Relaxed structures from a DFT study of the reaction O-SiH(NMe2)2* + H2O → O-SiH(NMe2)(OH)* + HNMe2 (co-reactant's ligand exchange; following O-H* + SiH(NMe2)3 → O-SiH(NMe2)2* + HNMe2; the grafted Si is bonded to one O of the surface) on amorphous SiO2 with 4.1 OH per nm²

They can include metastable forms and reference structures, such as a clean host or a free molecule. Learned potentials proposed many of the starting structures, and made any amorphous part.

A slab (C4H24N2O60Si30), relaxed in r2SCAN+rVV10 with the first 34 atoms held:
120
Lattice="12.0481 0 0 -0.1842 12.0409 0 0 0 25" pbc="T T F"
H 6.495 8.504 6
H 1.397 2.37 6.221
H 5.891 4.253 6.189
H 11.44 11.547 6.236
O 0.269 11.591 6.618
O 0.771 2.226 6.933
O 8.161 3.645 7.092
H 10.633 4.226 7.212
Si 6.606 3.958 7.436
Si 6.571 8.685 7.449
Si 0.771 0.764 7.654
O 7.192 10.182 7.744
H 2.94 4.14 7.884
Si 9.444 3.98 8.027
O 5.941 2.668 8.148
O 7.549 7.546 8.092
O 5.076 8.57 8.086
O 2.237 0.405 8.21
O 6.488 5.182 8.481
O 9.145 0.083 8.704
O 11.695 0.874 8.784
O 9.067 5.368 8.81
O 3.884 10.753 8.875
O 9.703 2.679 8.951
Si 7.654 6.183 8.968
Si 7.948 10.878 9.001
Si 3.326 0.06 9.347
Si 10.2 1.178 9.301
Si 4.285 9.267 9.312
O 8.806 9.659 9.647
O 2.968 8.441 9.835
O 6.863 11.426 10.101
O 5.329 9.28 10.562
O 2.308 11.819 10.685
Si 3.014 4.292 9.325
O 2.992 5.886 9.467
O 4.469 1.166 9.661
Si 5.364 2.516 9.667
O 4.385 3.751 9.988
O 1.807 3.561 10.125
O 7.317 6.416 10.535
Si 2.838 7.021 10.573
O 6.529 2.62 10.803
O 10.354 1.101 10.903
Si 9.192 9.474 11.22
O 1.391 6.795 11.278
O 11.73 3.293 11.533
O 10.67 10.001 11.542
Si 1.3 3.304 11.642
O 4.126 7.026 11.574
O 8.994 7.959 11.709
Si 7.105 11.495 11.704
O 9.039 3.188 11.765
Si 10.453 2.38 11.902
Si 4.956 8.397 11.907
O 7.965 0.865 12.043
Si 7.609 2.439 12.002
Si 7.651 7.081 11.964
Si 2.007 0.269 12.144
O 8.17 10.362 12.106
O 1.932 1.904 12.204
O 0.341 11.757 12.396
O 6.401 7.994 12.488
O 1.73 4.57 12.597
Si 1.186 6.109 12.742
O 5.858 11.331 12.721
O 3.964 9.255 12.845
Si 11.41 10.574 12.859
O 7.938 6.054 13.17
O 2.77 11.622 13.275
O 10.733 1.859 13.396
O 11.744 6.063 13.387
O 0.175 9.303 13.442
O 7.12 2.774 13.507
O 1.967 7.176 13.701
O 10.368 11.27 13.92
Si 3.366 10.265 13.958
Si 1.16 8.426 14.396
Si 5.954 11.284 14.371
Si 10.318 0.753 14.494
H 2.764 2.704 14.489
H 8.035 10.459 14.52
Si 8.261 6.478 14.722
O 9.744 7.162 14.73
O 8.765 1.017 14.844
O 6.233 0.738 14.942
Si 7.371 1.884 14.869
H 1.193 3.398 14.883
Si 11.215 6.517 14.882
O 2.279 9.484 14.885
O 7.147 10.288 14.857
O 4.578 10.672 14.933
H 7.073 8.379 15.111
C 2.113 3 15.315
O 7.154 7.445 15.358
O 0.186 7.671 15.458
O 8.338 5.131 15.637
H 3.634 0.857 15.801
O 11.222 0.967 15.797
H 2.618 3.813 15.86
H 9.263 4.966 15.908
O 11.035 5.267 15.874
H 7.508 3.743 16.044
N 1.826 1.865 16.171
O 7.242 2.806 16.165
H 11.502 4.449 16.232
C 3.023 1.188 16.644
Si 0.286 1.598 16.812
H 9.639 2.64 17.08
H 2.761 0.314 17.24
H 3.645 1.853 17.259
N 11.681 3.141 17.337
C 10.292 3.097 17.822
H 0.419 0.647 17.937
H 1.524 3.828 17.979
H 9.939 4.112 18.018
C 0.49 3.819 18.323
H 0.157 4.852 18.448
H 10.204 2.528 18.756
H 0.453 3.328 19.304

A slab (C4H24N2O60Si30), relaxed in r2SCAN+rVV10 with the first 34 atoms held:
120
Lattice="12.0481 0 0 -0.1842 12.0409 0 0 0 25" pbc="T T F"
H 6.495 8.504 6
H 1.397 2.37 6.221
H 5.891 4.253 6.189
H 11.44 11.547 6.235
O 0.269 11.591 6.618
O 0.771 2.226 6.933
O 8.161 3.645 7.092
H 10.633 4.226 7.212
Si 6.606 3.958 7.436
Si 6.571 8.685 7.449
Si 0.771 0.764 7.654
O 7.192 10.182 7.744
H 2.94 4.14 7.884
Si 9.444 3.98 8.027
O 5.941 2.668 8.148
O 7.549 7.546 8.092
O 5.076 8.57 8.086
O 2.237 0.405 8.21
O 6.488 5.182 8.481
O 9.145 0.083 8.704
O 11.695 0.874 8.784
O 9.067 5.368 8.81
O 3.884 10.753 8.875
O 9.703 2.679 8.951
Si 7.654 6.183 8.968
Si 7.948 10.878 9.001
Si 3.326 0.06 9.347
Si 10.2 1.178 9.301
Si 4.285 9.267 9.312
O 8.806 9.659 9.647
O 2.968 8.441 9.835
O 6.863 11.426 10.101
O 5.329 9.28 10.562
O 2.308 11.819 10.685
Si 3.02 4.301 9.325
O 3.028 5.897 9.447
O 4.469 1.164 9.659
Si 5.363 2.514 9.668
O 4.384 3.747 9.988
O 1.805 3.607 10.146
O 7.32 6.419 10.536
Si 2.854 7.017 10.566
O 6.52 2.615 10.812
O 10.351 1.102 10.901
Si 9.192 9.477 11.221
O 1.409 6.768 11.264
O 11.729 3.291 11.532
O 10.669 10.013 11.537
O 4.135 7.027 11.575
O 9.029 3.198 11.742
Si 1.299 3.315 11.657
O 8.999 7.962 11.711
Si 7.105 11.498 11.705
Si 10.441 2.39 11.888
Si 4.96 8.4 11.91
O 7.969 0.866 12.044
Si 7.608 2.439 12.005
Si 7.655 7.083 11.966
Si 2.009 0.279 12.141
O 8.169 10.363 12.106
O 1.949 1.913 12.189
O 0.335 11.783 12.397
O 6.406 7.999 12.49
O 1.703 4.564 12.645
Si 1.179 6.114 12.736
O 5.858 11.339 12.723
O 3.964 9.257 12.846
Si 11.413 10.588 12.851
O 7.939 6.052 13.17
O 11.719 6.121 13.337
O 2.762 11.62 13.272
O 10.689 1.869 13.384
O 0.191 9.323 13.425
O 7.141 2.769 13.519
O 1.962 7.181 13.694
O 10.37 11.272 13.92
Si 3.363 10.268 13.957
Si 1.157 8.433 14.386
Si 5.95 11.291 14.373
Si 10.301 0.756 14.482
H 8.027 10.456 14.537
H 1.42 1.967 14.742
Si 8.255 6.467 14.727
O 9.725 7.18 14.736
Si 11.199 6.535 14.847
O 6.226 0.743 14.949
O 8.757 0.987 14.867
Si 7.376 1.879 14.885
O 2.281 9.482 14.888
O 7.135 10.286 14.862
O 4.574 10.675 14.931
H 7.047 8.348 15.12
O 7.131 7.415 15.366
O 0.169 7.686 15.44
O 8.36 5.12 15.635
O 11.25 1.027 15.759
O 11.062 5.247 15.8
H 9.292 4.947 15.883
Si 0.693 1.665 15.99
H 2.285 3.983 15.967
H 11.663 4.436 15.972
H 7.535 3.734 16.064
H 3.43 1.293 16.236
O 7.256 2.801 16.18
N 0.453 3.25 16.725
N 1.576 0.536 16.894
C 1.716 3.99 16.899
H 3.304 11.706 16.907
C 3.021 0.648 17.017
H 1.498 5.029 17.159
H 1.237 10.606 17.598
H 11.78 11.536 17.643
H 2.339 3.563 17.693
H 10.805 2.676 17.838
C 0.809 11.596 17.791
H 3.322 1.057 17.99
C 11.743 3.213 17.986
H 11.51 4.231 18.304
H 0.262 2.722 18.787
H 1.002 11.844 18.843

A slab (C4H24N2O60Si30), relaxed in r2SCAN+rVV10 with the first 34 atoms held:
120
Lattice="12.0481 0 0 -0.1842 12.0409 0 0 0 25" pbc="T T F"
H 6.495 8.504 6
H 1.397 2.37 6.221
H 5.891 4.253 6.189
H 11.44 11.547 6.236
O 0.269 11.591 6.618
O 0.771 2.226 6.933
O 8.161 3.645 7.092
H 10.633 4.226 7.212
Si 6.606 3.958 7.436
Si 6.571 8.685 7.449
Si 0.771 0.764 7.654
O 7.192 10.182 7.744
H 2.94 4.14 7.884
Si 9.444 3.98 8.027
O 5.941 2.668 8.148
O 7.549 7.546 8.092
O 5.076 8.57 8.086
O 2.237 0.405 8.21
O 6.488 5.182 8.481
O 9.145 0.083 8.704
O 11.695 0.874 8.784
O 9.067 5.368 8.81
O 3.884 10.753 8.875
O 9.703 2.679 8.951
Si 7.654 6.183 8.968
Si 7.948 10.878 9.001
Si 3.326 0.06 9.347
Si 10.2 1.178 9.301
Si 4.285 9.267 9.312
O 8.806 9.659 9.647
O 2.968 8.441 9.835
O 6.863 11.426 10.101
O 5.329 9.28 10.562
O 2.308 11.819 10.685
Si 3.017 4.289 9.324
O 3.003 5.884 9.456
O 4.468 1.165 9.66
Si 5.364 2.515 9.667
O 4.386 3.749 9.988
O 1.809 3.557 10.124
O 7.321 6.414 10.537
Si 2.844 7.017 10.563
O 6.526 2.621 10.803
O 10.349 1.101 10.902
Si 9.185 9.478 11.225
O 1.39 6.788 11.25
O 11.728 3.289 11.524
Si 1.296 3.299 11.639
O 4.126 7.024 11.57
O 10.659 10.008 11.557
O 8.993 7.961 11.713
Si 7.097 11.497 11.707
O 9.031 3.193 11.757
Si 10.444 2.384 11.895
Si 4.958 8.394 11.907
O 7.96 0.867 12.041
Si 7.603 2.441 12.004
Si 7.654 7.076 11.968
Si 2.002 0.265 12.143
O 8.159 10.361 12.108
O 1.928 1.902 12.214
O 0.333 11.76 12.393
O 6.4 7.985 12.49
O 1.72 4.568 12.591
Si 1.177 6.108 12.712
O 5.848 11.337 12.724
O 3.968 9.251 12.847
Si 11.402 10.583 12.872
O 7.948 6.049 13.173
O 11.727 6.081 13.336
O 2.754 11.608 13.273
O 10.715 1.869 13.39
O 7.115 2.779 13.508
O 0.164 9.309 13.458
O 1.959 7.17 13.675
O 10.377 11.284 13.944
Si 3.361 10.258 13.958
Si 1.155 8.412 14.386
Si 5.935 11.295 14.376
Si 10.295 0.773 14.495
H 8.017 10.484 14.555
H 1.439 2.495 14.731
Si 8.265 6.455 14.732
O 8.735 0.999 14.823
O 9.75 7.135 14.756
O 6.206 0.75 14.941
Si 7.354 1.886 14.872
Si 11.221 6.489 14.851
O 2.281 9.459 14.88
O 7.124 10.294 14.865
O 4.56 10.678 14.938
H 7.07 8.354 15.115
H 1.98 4.119 15.174
O 7.158 7.423 15.368
O 0.193 7.635 15.446
C 1.785 3.114 15.559
O 8.346 5.107 15.64
O 11.194 1.036 15.788
O 11.086 5.185 15.795
H 2.736 2.706 15.923
H 9.266 4.912 15.903
H 11.699 4.412 15.958
H 7.512 3.73 16.068
O 7.235 2.796 16.175
N 0.759 3.169 16.606
H 11.77 10.89 16.811
Si -0.003 1.653 17.029
H 1.408 10.46 17.121
H 1.222 5.089 17.35
N 1.141 0.448 17.403
C 0.576 11.084 17.46
H 3.187 0.129 17.747
C 1.159 4.057 17.707
H 2.631 1.766 18.088
H 11.085 2.016 18.099
H 2.137 3.791 18.122
C 2.355 0.715 18.154
H 0.417 4.021 18.505
H 0.314 10.77 18.48
H 2.252 0.458 19.217

A slab (C4H24N2O60Si30), relaxed in r2SCAN+rVV10 with the first 34 atoms held:
120
Lattice="12.0481 0 0 -0.1842 12.0409 0 0 0 25" pbc="T T F"
H 6.495 8.504 6
H 1.397 2.37 6.221
H 5.891 4.253 6.189
H 11.44 11.547 6.236
O 0.269 11.59 6.618
O 0.771 2.226 6.933
O 8.161 3.645 7.092
H 10.634 4.226 7.212
Si 6.606 3.958 7.436
Si 6.571 8.685 7.449
Si 0.771 0.764 7.654
O 7.192 10.182 7.744
H 2.94 4.14 7.884
Si 9.444 3.98 8.027
O 5.941 2.668 8.148
O 7.549 7.546 8.092
O 5.076 8.57 8.086
O 2.237 0.405 8.21
O 6.488 5.182 8.481
O 9.145 0.083 8.704
O 11.695 0.874 8.784
O 9.067 5.368 8.81
O 3.884 10.753 8.875
O 9.703 2.679 8.951
Si 7.654 6.183 8.968
Si 7.948 10.878 9
Si 3.326 0.06 9.346
Si 10.2 1.178 9.301
Si 4.285 9.267 9.312
O 8.806 9.659 9.647
O 2.968 8.441 9.835
O 6.863 11.426 10.101
O 5.329 9.28 10.562
O 2.308 11.819 10.685
Si 3.019 4.3 9.326
O 3.025 5.896 9.449
O 4.469 1.164 9.659
Si 5.363 2.515 9.668
O 4.384 3.748 9.988
O 1.806 3.603 10.146
O 7.321 6.419 10.536
Si 2.854 7.017 10.568
O 6.521 2.616 10.812
O 10.352 1.102 10.9
Si 9.193 9.477 11.221
O 1.409 6.768 11.266
O 11.731 3.291 11.535
O 10.671 10.01 11.535
O 4.134 7.027 11.576
O 9.03 3.198 11.743
Si 1.3 3.314 11.659
O 8.999 7.962 11.711
Si 7.106 11.498 11.705
Si 10.443 2.389 11.888
Si 4.961 8.399 11.91
O 7.971 0.867 12.041
Si 7.609 2.44 12.005
Si 7.656 7.082 11.966
Si 2.009 0.278 12.142
O 8.17 10.363 12.106
O 1.948 1.912 12.194
O 0.336 11.781 12.396
O 6.407 7.998 12.489
O 1.706 4.564 12.644
Si 1.181 6.113 12.739
O 5.859 11.342 12.725
O 3.966 9.256 12.847
Si 11.415 10.584 12.849
O 7.94 6.053 13.171
O 11.723 6.117 13.343
O 2.764 11.62 13.272
O 10.69 1.866 13.384
O 0.194 9.319 13.422
O 7.142 2.768 13.519
O 1.965 7.18 13.697
O 10.372 11.266 13.918
Si 3.364 10.268 13.957
Si 1.16 8.433 14.387
Si 5.95 11.293 14.375
Si 10.301 0.75 14.479
H 8.027 10.458 14.536
Si 8.257 6.471 14.727
O 9.728 7.182 14.733
H 1.403 2.036 14.786
O 8.756 0.977 14.859
Si 7.38 1.877 14.884
Si 11.201 6.536 14.851
O 2.282 9.483 14.888
O 7.135 10.288 14.862
O 4.574 10.677 14.932
O 6.226 0.745 14.953
H 7.052 8.355 15.119
O 7.134 7.421 15.364
O 0.172 7.687 15.441
O 8.361 5.126 15.637
O 11.245 1.021 15.758
O 11.058 5.253 15.81
H 9.294 4.957 15.888
Si 0.67 1.685 16.018
H 11.649 4.438 16.005
H 7.549 3.735 16.058
O 7.277 2.8 16.179
H 2.26 3.987 16.175
H 3.413 1.358 16.26
N 0.379 3.245 16.79
N 1.573 0.555 16.9
H 3.313 11.752 16.881
C 3.017 0.683 17.022
C 1.63 3.973 17.067
H 1.399 5.008 17.337
H 1.265 10.609 17.562
H 11.794 11.516 17.629
H 10.657 2.655 17.771
C 0.822 11.588 17.778
H 2.198 3.523 17.889
H 3.315 1.066 18.007
C 11.586 3.178 17.996
H 11.342 4.189 18.328
H 0.048 2.66 18.818
H 1.013 11.816 18.835

A slab (C4H24N2O60Si30), relaxed in r2SCAN+rVV10 with the first 34 atoms held:
120
Lattice="12.0481 0 0 -0.1842 12.0409 0 0 0 27.5" pbc="T T F"
H 6.495 8.504 6
H 1.397 2.37 6.221
H 5.891 4.253 6.189
H 11.44 11.547 6.236
O 0.269 11.59 6.618
O 0.771 2.226 6.933
O 8.161 3.645 7.092
H 10.634 4.226 7.212
Si 6.606 3.958 7.436
Si 6.571 8.685 7.449
Si 0.771 0.764 7.654
O 7.192 10.182 7.744
H 2.94 4.14 7.884
Si 9.444 3.98 8.027
O 5.941 2.668 8.148
O 7.549 7.546 8.092
O 5.076 8.57 8.086
O 2.237 0.405 8.21
O 6.488 5.182 8.481
O 9.145 0.083 8.704
O 11.695 0.874 8.784
O 9.067 5.368 8.81
O 3.884 10.753 8.875
O 9.703 2.679 8.951
Si 7.654 6.183 8.968
Si 7.948 10.878 9
Si 3.326 0.06 9.346
Si 10.2 1.178 9.301
Si 4.285 9.267 9.312
O 8.806 9.659 9.647
O 2.968 8.441 9.835
O 6.863 11.426 10.101
O 5.329 9.28 10.562
O 2.308 11.819 10.685
Si 3.019 4.3 9.326
O 3.025 5.896 9.448
O 4.469 1.164 9.659
Si 5.363 2.514 9.668
O 4.385 3.748 9.988
O 1.807 3.603 10.146
O 7.321 6.419 10.535
Si 2.853 7.017 10.567
O 6.52 2.615 10.813
O 10.352 1.102 10.9
Si 9.193 9.477 11.22
O 1.409 6.769 11.266
O 11.73 3.291 11.533
O 10.671 10.011 11.535
O 4.135 7.026 11.575
O 9.029 3.197 11.743
Si 1.299 3.314 11.658
O 8.999 7.962 11.711
Si 7.106 11.497 11.705
Si 10.442 2.389 11.888
Si 4.96 8.399 11.909
O 7.971 0.866 12.043
Si 7.608 2.439 12.006
Si 7.655 7.082 11.966
Si 2.009 0.278 12.141
O 8.17 10.363 12.106
O 1.948 1.912 12.193
O 0.335 11.781 12.396
O 6.406 7.998 12.489
O 1.704 4.564 12.644
Si 1.179 6.113 12.738
O 5.859 11.339 12.724
O 3.965 9.256 12.846
Si 11.414 10.585 12.85
O 7.939 6.052 13.169
O 11.721 6.119 13.341
O 2.763 11.62 13.272
O 10.691 1.866 13.383
O 0.193 9.32 13.422
O 7.144 2.767 13.521
O 1.963 7.179 13.696
O 10.371 11.267 13.918
Si 3.364 10.267 13.956
Si 1.159 8.433 14.386
Si 5.951 11.29 14.374
Si 10.304 0.752 14.48
H 8.027 10.454 14.534
Si 8.255 6.469 14.726
O 9.725 7.182 14.733
H 1.407 2.047 14.777
Si 11.198 6.537 14.849
O 8.761 0.982 14.866
Si 7.381 1.877 14.886
O 2.281 9.483 14.888
O 7.136 10.285 14.861
O 4.575 10.675 14.931
O 6.23 0.742 14.952
H 7.05 8.352 15.119
O 7.132 7.418 15.364
O 0.17 7.688 15.44
O 8.359 5.123 15.636
O 11.255 1.019 15.755
O 11.056 5.253 15.807
H 9.292 4.955 15.886
Si 0.678 1.692 16.01
H 11.649 4.438 16.003
H 7.542 3.733 16.063
H 3.425 1.382 16.239
O 7.267 2.798 16.182
H 2.258 4 16.17
N 0.381 3.249 16.785
N 1.593 0.569 16.891
H 3.339 11.778 16.864
C 3.037 0.707 17.005
C 1.629 3.982 17.062
H 1.394 5.014 17.335
H 1.299 10.622 17.554
H 11.823 11.52 17.627
H 10.663 2.649 17.768
C 0.851 11.599 17.771
H 2.199 3.531 17.883
H 3.338 1.095 17.987
C 11.591 3.176 17.992
H 11.342 4.186 18.326
H 0.055 2.659 18.813
H 1.044 11.829 18.827

A slab (C4H26N2O61Si30), relaxed in r2SCAN+rVV10 with the first 34 atoms held:
123
Lattice="12.0481 0 0 -0.1842 12.0409 0 0 0 27.5" pbc="T T F"
H 6.495 8.504 6
H 1.397 2.37 6.221
H 5.891 4.253 6.189
H 11.44 11.547 6.236
O 0.269 11.59 6.618
O 0.771 2.226 6.933
O 8.161 3.645 7.092
H 10.634 4.226 7.212
Si 6.606 3.958 7.436
Si 6.571 8.685 7.449
Si 0.771 0.764 7.654
O 7.192 10.182 7.744
H 2.94 4.14 7.884
Si 9.444 3.98 8.027
O 5.941 2.668 8.148
O 7.549 7.546 8.092
O 5.076 8.57 8.086
O 2.237 0.405 8.21
O 6.488 5.182 8.481
O 9.145 0.083 8.704
O 11.695 0.874 8.784
O 9.067 5.368 8.81
O 3.884 10.753 8.875
O 9.703 2.679 8.951
Si 7.654 6.183 8.968
Si 7.948 10.878 9
Si 3.326 0.06 9.346
Si 10.2 1.178 9.301
Si 4.285 9.267 9.312
O 8.806 9.659 9.647
O 2.968 8.441 9.835
O 6.863 11.426 10.101
O 5.329 9.28 10.562
O 2.308 11.819 10.685
Si 3.01 4.294 9.33
O 2.994 5.89 9.465
O 4.47 1.167 9.662
Si 5.362 2.52 9.666
O 4.386 3.755 9.985
O 1.813 3.57 10.153
O 7.347 6.41 10.546
Si 2.839 7.021 10.578
O 6.533 2.639 10.798
O 10.356 1.094 10.902
Si 9.193 9.484 11.218
O 1.401 6.786 11.292
O 10.68 10.007 11.491
O 11.751 3.262 11.566
O 4.131 7.028 11.574
O 9.062 3.193 11.746
Si 1.319 3.304 11.676
O 9.011 7.973 11.73
Si 7.104 11.502 11.707
Si 10.463 2.362 11.911
Si 4.964 8.395 11.909
O 7.968 0.877 12.021
Si 7.629 2.451 11.977
Si 7.671 7.088 11.974
Si 2.013 0.277 12.138
O 8.169 10.37 12.103
O 1.972 1.911 12.233
O 0.328 11.797 12.345
O 6.411 7.992 12.478
O 1.723 4.567 12.637
O 5.854 11.377 12.733
Si 1.172 6.105 12.758
Si 11.448 10.57 12.793
O 3.999 9.246 12.878
O 7.958 6.09 13.211
O 2.771 11.593 13.24
O 0.264 9.321 13.332
O 10.694 1.827 13.412
O 11.713 6.109 13.361
O 7.177 2.794 13.498
O 1.959 7.158 13.73
O 10.403 11.208 13.883
Si 3.36 10.261 13.963
Si 1.149 8.434 14.37
Si 5.907 11.377 14.384
Si 10.304 0.672 14.464
O 8.727 0.862 14.778
Si 7.433 1.873 14.83
Si 8.166 6.538 14.771
H 8.005 10.855 14.847
O 6.193 0.842 14.944
Si 11.32 6.401 14.947
O 2.28 9.473 14.889
O 7.135 10.442 14.909
O 4.548 10.733 14.941
H 1.307 0.143 15.032
H 2.399 2.238 14.992
O 9.744 6.703 15.022
H 7.322 8.733 14.992
O 7.325 7.8 15.27
O 0.098 7.76 15.4
O 7.551 5.357 15.742
O 11.117 0.862 15.841
H 1.905 3.699 15.866
H 7.503 3.793 15.932
O 11.775 5.193 15.882
C 2.323 2.693 15.982
O 7.574 2.822 16.114
Si 0.643 0.529 16.296
H 11.142 4.535 16.27
H 3.338 2.782 16.389
H 6.93 5.737 16.371
H 10.664 2.495 16.726
H 9.322 3.209 16.843
N 1.495 1.876 16.855
O 10.271 3.34 16.992
H 10.353 10.896 17.186
H 11.42 9.493 17.384
N 0.325 11.38 17.496
C 11.225 10.519 17.718
H 1.802 9.91 17.871
H 2.356 11.589 17.985
C 1.365 2.415 18.198
H 0.914 3.414 18.182
C 1.518 10.921 18.188
H 2.348 2.493 18.679
H 0.738 1.763 18.806
H 10.977 10.485 18.785
H 1.352 10.902 19.272

A slab (C4H26N2O61Si30), relaxed in r2SCAN+rVV10 with the first 34 atoms held:
123
Lattice="12.0481 0 0 -0.1842 12.0409 0 0 0 27.5" pbc="T T F"
H 6.495 8.504 6
H 1.397 2.37 6.221
H 5.891 4.253 6.189
H 11.44 11.547 6.236
O 0.269 11.59 6.618
O 0.771 2.226 6.933
O 8.161 3.645 7.092
H 10.634 4.226 7.212
Si 6.606 3.958 7.436
Si 6.571 8.685 7.449
Si 0.771 0.764 7.654
O 7.192 10.182 7.744
H 2.94 4.14 7.884
Si 9.444 3.98 8.027
O 5.941 2.668 8.148
O 7.549 7.546 8.092
O 5.076 8.57 8.086
O 2.237 0.405 8.21
O 6.488 5.182 8.481
O 9.145 0.083 8.704
O 11.695 0.874 8.784
O 9.067 5.368 8.81
O 3.884 10.753 8.875
O 9.703 2.679 8.951
Si 7.654 6.183 8.968
Si 7.948 10.878 9
Si 3.326 0.06 9.346
Si 10.2 1.178 9.301
Si 4.285 9.267 9.312
O 8.806 9.659 9.647
O 2.968 8.441 9.835
O 6.863 11.426 10.101
O 5.329 9.28 10.562
O 2.308 11.819 10.685
Si 3.013 4.3 9.329
O 3.006 5.895 9.466
O 4.47 1.166 9.662
Si 5.361 2.519 9.667
O 4.383 3.752 9.986
O 1.807 3.586 10.145
O 7.344 6.413 10.545
Si 2.839 7.023 10.581
O 6.527 2.637 10.806
O 10.355 1.094 10.901
Si 9.195 9.482 11.217
O 1.399 6.783 11.288
O 10.688 9.997 11.481
O 11.744 3.269 11.552
O 4.125 7.036 11.585
O 9.058 3.198 11.736
Si 1.312 3.311 11.666
O 9.007 7.973 11.733
Si 7.109 11.505 11.705
Si 10.458 2.369 11.901
Si 4.961 8.402 11.911
O 7.975 0.879 12.021
Si 7.629 2.453 11.98
Si 7.666 7.089 11.974
Si 2.008 0.283 12.137
O 8.174 10.372 12.1
O 1.967 1.915 12.209
O 0.322 11.809 12.356
O 6.408 7.997 12.479
O 1.71 4.566 12.637
O 5.86 11.386 12.731
Si 1.163 6.106 12.756
Si 11.451 10.564 12.784
O 3.997 9.274 12.861
O 7.948 6.086 13.208
O 0.286 9.326 13.315
O 2.738 11.611 13.274
O 10.69 1.835 13.401
O 11.702 6.118 13.353
O 7.192 2.791 13.507
O 1.954 7.152 13.729
O 10.385 11.201 13.854
Si 3.36 10.271 13.964
Si 10.321 0.665 14.445
Si 1.155 8.436 14.367
Si 5.918 11.377 14.381
O 8.751 0.862 14.79
Si 7.456 1.869 14.838
Si 8.156 6.536 14.769
H 8.021 10.814 14.804
H 2.638 2.208 14.89
Si 11.307 6.419 14.939
O 2.304 9.453 14.886
O 7.141 10.43 14.897
O 4.555 10.743 14.936
O 6.214 0.838 14.952
H 0.887 2.465 15.013
O 9.732 6.732 15.009
H 7.297 8.718 14.997
O 7.29 7.782 15.266
O 0.088 7.776 15.389
C 1.802 2.333 15.59
O 7.565 5.347 15.744
O 11.201 0.864 15.776
H 0.359 10.846 15.847
H 7.532 3.786 15.945
O 11.761 5.214 15.875
O 7.6 2.814 16.125
H 1.97 3.259 16.153
H 11.147 4.541 16.264
H 6.931 5.716 16.367
N 1.695 1.196 16.487
Si 0.41 0.093 16.562
H 3.772 0.818 16.596
H 10.721 2.47 16.674
H 9.367 3.157 16.84
O 10.318 3.299 16.974
C 2.91 0.977 17.255
H 11.48 9.722 17.701
H 2.805 0.102 17.898
H 3.129 1.845 17.891
N -0.101 11.714 18.167
C 11.41 10.418 18.538
H 10.357 10.487 18.842
H 0.491 1.59 18.911
C 0.074 0.641 19.249
H -0.075 9.994 19.378
H 11.104 0.828 19.614
H 0.674 0.282 20.094

A slab (C4H26N2O61Si30), relaxed in r2SCAN+rVV10 with the first 34 atoms held:
123
Lattice="12.0481 0 0 -0.1842 12.0409 0 0 0 27.5" pbc="T T F"
H 6.495 8.504 6
H 1.397 2.37 6.221
H 5.891 4.253 6.189
H 11.44 11.547 6.236
O 0.269 11.59 6.618
O 0.771 2.226 6.933
O 8.161 3.645 7.092
H 10.634 4.226 7.212
Si 6.606 3.958 7.436
Si 6.571 8.685 7.449
Si 0.771 0.764 7.654
O 7.192 10.182 7.744
H 2.94 4.14 7.884
Si 9.444 3.98 8.027
O 5.941 2.668 8.148
O 7.549 7.546 8.092
O 5.076 8.57 8.086
O 2.237 0.405 8.21
O 6.488 5.182 8.481
O 9.145 0.083 8.704
O 11.695 0.874 8.784
O 9.067 5.368 8.81
O 3.884 10.753 8.875
O 9.703 2.679 8.951
Si 7.654 6.183 8.968
Si 7.948 10.878 9
Si 3.326 0.06 9.346
Si 10.2 1.178 9.301
Si 4.285 9.267 9.312
O 8.806 9.659 9.647
O 2.968 8.441 9.835
O 6.863 11.426 10.101
O 5.329 9.28 10.562
O 2.308 11.819 10.685
Si 3.001 4.294 9.331
O 2.983 5.89 9.459
O 4.471 1.166 9.661
Si 5.359 2.521 9.67
O 4.377 3.753 9.984
O 1.799 3.578 10.155
O 7.334 6.431 10.534
Si 2.844 7.019 10.577
O 6.512 2.631 10.828
O 10.326 1.091 10.905
Si 9.211 9.485 11.212
O 1.411 6.789 11.301
O 10.691 10.025 11.491
O 11.731 3.252 11.567
O 4.149 7.013 11.557
Si 1.302 3.305 11.677
O 9.016 7.977 11.721
Si 7.098 11.478 11.702
O 9.026 3.171 11.789
Si 10.44 2.356 11.92
Si 4.966 8.387 11.905
Si 7.589 2.44 12.028
Si 7.675 7.091 11.964
Si 2.026 0.281 12.145
O 7.914 0.86 12.082
O 8.199 10.379 12.105
O 1.972 1.916 12.226
O 0.341 11.803 12.37
O 6.416 7.994 12.488
O 1.703 4.567 12.641
O 5.848 11.249 12.699
Si 1.178 6.114 12.77
O 3.958 9.219 12.848
Si 11.449 10.581 12.805
O 7.983 6.049 13.146
O 2.802 11.602 13.238
O 0.259 9.32 13.323
O 10.685 1.814 13.413
O 11.725 6.13 13.383
O 7.128 2.766 13.559
O 1.969 7.17 13.735
Si 3.363 10.248 13.948
O 10.398 11.217 13.901
Si 5.941 11.215 14.346
Si 1.16 8.453 14.365
H 8.004 10.351 14.402
Si 10.301 0.681 14.492
Si 8.253 6.368 14.733
O 7.151 10.245 14.841
O 6.193 0.687 14.873
O 8.746 0.934 14.862
Si 7.361 1.786 14.855
H 2.41 2.554 14.941
Si 11.291 6.504 14.941
O 9.749 6.958 14.901
O 2.268 9.505 14.885
O 4.574 10.624 14.935
H 1.369 0.446 14.979
H 7.083 8.289 15.134
O 7.153 7.352 15.363
O 0.126 7.807 15.419
O 8.266 4.973 15.549
H 7.48 4.421 15.669
O 11.134 0.925 15.847
H 1.903 4.028 15.784
C 2.302 3.018 15.923
O 11.673 5.305 15.924
O 7.209 2.682 16.197
Si 0.702 0.785 16.258
H 9.427 3.863 16.263
H 3.301 3.1 16.37
H 11.091 4.657 16.371
H 10.389 2.63 16.502
N 1.425 2.224 16.767
H 7.924 2.648 16.847
O 9.995 3.413 16.92
H 10.697 10.833 17.115
H -0.073 9.636 17.38
N 0.545 11.659 17.488
C 11.599 10.619 17.686
H 2.237 10.449 17.885
H 2.686 0.154 18.027
H 0.808 3.789 18.04
C 1.239 2.783 18.094
C 1.782 11.395 18.204
H 2.197 2.856 18.626
H 0.571 2.152 18.682
H 11.32 10.556 18.744
H 1.597 11.335 19.283
